Relaxed surfaces of Y2BiO2 (I4/mmm)

Miller indices refer to the conventional cell with roughly a = 3.9 Å, c = 13.5 Å. A slab's termination, or an adsorbate's site, needn't be the most stable one. Unless it was free, the lattice is the bulk crystal's, which may come from another functional.

A (103) slab (3 Bi, 6 O and 6 Y atoms), relaxed in RPBE:
15
Lattice="3.9224 0 0 -1.9612 9.0458 0 0 0 22.7483" pbc="T T F"
O 1.961 2.587 7.619
Y 0 3.393 8.308
Bi 1.961 6.447 8.359
Y 1.961 0.512 8.514
O 0 1.34 9.147
O 1.961 0.09 10.663
Y 0 6.978 11.323
Y 0 0.909 11.425
Bi 1.961 3.943 11.374
O 1.961 7.797 12.086
O 0 6.546 13.601
Y 1.961 7.375 14.234
Bi 1.961 1.44 14.389
Y 0 4.494 14.44
O 1.961 5.3 15.129

A (103) slab with C added as an adsorbate (6 Bi, 1 C, 12 O and 12 Y atoms), relaxed in RPBE with the first 18 atoms held:
31
Lattice="7.8447 0 0 -1.9612 9.0458 0 0 0 22.7483" pbc="T T F"
O 1.961 2.587 6.369
O 5.884 2.587 6.369
Y 0 3.393 7.058
Y 3.922 3.393 7.058
Bi 1.961 6.447 7.109
Bi 5.884 6.447 7.109
Y 1.961 0.512 7.264
Y 5.884 0.512 7.264
O 0 1.34 7.897
O 3.922 1.34 7.897
O 1.961 0.09 9.413
O 5.884 0.09 9.413
Bi 1.961 3.943 10.124
Bi 5.884 3.943 10.124
Y 0 6.978 10.073
Y 3.922 6.978 10.073
Y 0 0.909 10.175
Y 3.922 0.909 10.175
O 1.94 7.838 10.872
O 5.909 7.854 10.878
O -0.005 6.352 12.196
O 3.935 6.636 12.417
Bi 5.836 1.769 12.797
Y 1.829 7.276 13.041
Y 3.961 4.589 13.128
Y 6.036 7.329 13.06
Y -0.024 4.424 13.159
Bi 2.201 1.57 13.634
O 1.94 5.185 13.858
O 5.922 5.282 13.903
C 0.032 8.598 14.058

A (103) slab with C added as an adsorbate (6 Bi, 1 C, 12 O and 12 Y atoms), relaxed in RPBE with the first 18 atoms held:
31
Lattice="7.8447 0 0 -1.9612 9.0458 0 0 0 22.7483" pbc="T T F"
O 1.961 2.587 6.369
O 5.884 2.587 6.369
Y 0 3.393 7.058
Y 3.922 3.393 7.058
Bi 1.961 6.447 7.109
Bi 5.884 6.447 7.109
Y 1.961 0.512 7.264
Y 5.884 0.512 7.264
O 0 1.34 7.897
O 3.922 1.34 7.897
O 1.961 0.09 9.413
O 5.884 0.09 9.413
Bi 1.961 3.943 10.124
Bi 5.884 3.943 10.124
Y 0 6.978 10.073
Y 3.922 6.978 10.073
Y 0 0.909 10.175
Y 3.922 0.909 10.175
O 1.963 7.794 10.858
O 5.882 7.779 10.856
O -0.002 6.413 12.288
O 3.925 6.417 12.308
C 0.005 1.785 12.607
Y -0.007 4.239 13.041
Y 3.933 4.31 13.043
Y 1.949 7.134 12.98
Y 5.896 7.183 12.986
Bi 2.039 1.112 13.412
Bi 5.806 1.127 13.405
O 1.97 5.043 13.778
O 5.876 5.076 13.777

A (103) slab with C added as an adsorbate (6 Bi, 1 C, 12 O and 12 Y atoms), relaxed in RPBE with the first 18 atoms held:
31
Lattice="7.8447 0 0 -1.9612 9.0458 0 0 0 22.7483" pbc="T T F"
O 1.961 2.587 6.369
O 5.884 2.587 6.369
Y 0 3.393 7.058
Y 3.922 3.393 7.058
Bi 1.961 6.447 7.109
Bi 5.884 6.447 7.109
Y 1.961 0.512 7.264
Y 5.884 0.512 7.264
O 0 1.34 7.897
O 3.922 1.34 7.897
O 1.961 0.09 9.413
O 5.884 0.09 9.413
Bi 1.961 3.943 10.124
Bi 5.884 3.943 10.124
Y 0 6.978 10.073
Y 3.922 6.978 10.073
Y 0 0.909 10.175
Y 3.922 0.909 10.175
O 5.894 7.787 10.834
O 1.958 7.81 10.89
C 2.847 2.424 11.808
O 3.898 6.444 12.307
O 0.005 6.456 12.319
Y 1.949 7.213 13.002
Y 5.865 7.193 12.968
Y 3.85 4.325 13.06
Y -0.018 4.36 13.115
Bi 6.46 1.237 13.383
Bi 1.822 1.267 13.582
O 5.89 5.115 13.8
O 1.933 5.17 13.842

A (103) slab with O added as an adsorbate (6 Bi, 13 O and 12 Y atoms), relaxed in RPBE with the first 18 atoms held:
31
Lattice="7.8447 0 0 -1.9612 9.0458 0 0 0 22.7483" pbc="T T F"
O 1.961 2.587 6.369
O 5.884 2.587 6.369
Y 0 3.393 7.058
Y 3.922 3.393 7.058
Bi 1.961 6.447 7.109
Bi 5.884 6.447 7.109
Y 1.961 0.512 7.264
Y 5.884 0.512 7.264
O 0 1.34 7.897
O 3.922 1.34 7.897
O 1.961 0.09 9.413
O 5.884 0.09 9.413
Bi 1.961 3.943 10.124
Bi 5.884 3.943 10.124
Y 0 6.978 10.073
Y 3.922 6.978 10.073
Y 0 0.909 10.175
Y 3.922 0.909 10.175
O 1.931 7.839 10.867
O 5.914 7.843 10.868
O 0.002 6.3 12.201
O 3.924 6.711 12.465
Bi 1.994 1.879 12.732
Bi 5.832 1.949 12.755
Y 1.729 7.444 13.086
Y 6.121 7.441 13.091
Y 3.922 4.787 13.375
Y 0.007 4.557 13.452
O 0.002 8.462 13.899
O 1.923 5.438 14.096
O 5.929 5.441 14.093
